Relaxed crystal structures

La2Ni5C3 (P4/mbm), relaxed in PBE:
{"group": "P4/mbm", "cell": {"a": 8.329, "c": 4.041}, "sites": [["La", "4g", 0.1617, 0.6617, 0], ["Ni", "2a", 0, 0, 0], ["Ni", "8j", 0.0746, 0.213, 0.5], ["C", "2b", 0, 0, 0.5], ["C", "4h", 0.4422, 0.9422, 0.5]]}

LaNiC2 (Amm2), relaxed in PBE:
{"group": "Amm2", "cell": {"a": 4.002, "b": 4.567, "c": 6.132}, "sites": [["La", "2a", 0, 0, 0], ["Ni", "2b", 0.5, 0, 0.6124], ["C", "4e", 0.5, 0.1491, 0.3011]]}

CaNiC2 (Amm2), relaxed in PBE:
{"group": "Amm2", "cell": {"a": 3.699, "b": 4.549, "c": 6.03}, "sites": [["Ca", "2a", 0, 0, 0], ["Ni", "2b", 0.5, 0, 0.6216], ["C", "4e", 0.5, 0.1465, 0.3094]]}

CaNiC2 (P41), relaxed in PBE:
{"group": "P4_1", "cell": {"a": 3.755, "c": 14.421}, "sites": [["Ca", "4a", 0.8599, 0.8657, 0], ["Ni", "4a", 0.6421, 0.3692, 0.1556], ["C", "4a", 0.3527, 0.3612, 0.0395], ["C", "4a", 0.138, 0.366, 0.1132]]}

CaNiC2 (Cc), relaxed in PBE:
{"group": "Cc", "cell": {"a": 5.309, "b": 5.315, "c": 7.346, "beta": 101.05}, "sites": [["Ca", "4a", 0, 0.9289, 0], ["Ni", "4a", 0.4418, 0.0693, 0.3111], ["C", "4a", 0.524, 0.9234, 0.0789], ["C", "4a", 0.6718, 0.8175, 0.2263]]}

Ca4Ni3C5 (C2/m), relaxed in PBE:
{"group": "C2/m", "cell": {"a": 11.124, "b": 3.767, "c": 9.801, "beta": 112.76}, "sites": [["Ca", "4i", 0.2442, 0, 0.1632], ["Ca", "4i", 0.3987, 0, 0.6014], ["Ni", "2b", 0, 0.5, 0], ["Ni", "4i", 0.0415, 0, 0.8366], ["C", "2a", 0, 0, 0], ["C", "4i", 0.1022, 0, 0.6896], ["C", "4i", 0.1728, 0, 0.6105]]}

CaNiC2 (Cc), relaxed in PBE:
{"group": "Cc", "cell": {"a": 5.306, "b": 5.31, "c": 14.75, "beta": 101.14}, "sites": [["Ca", "4a", 0, 0.8612, 0], ["Ca", "4a", 0.004, -0.0074, 0.2494], ["Ni", "4a", 0.4437, 0.0024, 0.1545], ["Ni", "4a", 0.4414, 0.138, 0.4057], ["C", "4a", 0.5237, 0.8552, 0.0397], ["C", "4a", 0.6723, 0.7503, 0.1135], ["C", "4a", 0.5261, 0.9943, 0.2896], ["C", "4a", 0.6716, 0.8861, 0.3628]]}

Ni3C (R-3c), relaxed in PBE:
{"group": "R-3c", "cell": {"a": 4.595, "c": 12.982}, "sites": [["Ni", "18e", 0.3293, 0, 0.25], ["C", "6b", 0, 0, 0]]}

CaNiC2 (P1), relaxed in PBE:
{"group": "P1", "cell": {"a": 3.765, "b": 3.741, "c": 11.072, "alpha": 84.86, "beta": 79.48, "gamma": 90.07}, "sites": [["Ca", "1a", 0, 0, 0], ["Ca", "1a", 0.081, 0.9106, 0.3329], ["Ca", "1a", 0.1874, 0.813, 0.668], ["Ni", "1a", 0.6679, 0.4436, 0.2063], ["Ni", "1a", 0.7616, 0.3567, 0.5413], ["Ni", "1a", 0.5759, 0.5403, 0.8752], ["C", "1a", 0.4609, 0.4891, 0.0533], ["C", "1a", 0.1946, 0.4596, 0.1519], ["C", "1a", 0.5534, 0.3938, 0.3867], ["C", "1a", 0.2872, 0.3701, 0.4844], ["C", "1a", 0.6621, 0.2926, 0.7202], ["C", "1a", 0.6064, 0.0512, 0.8183]]}
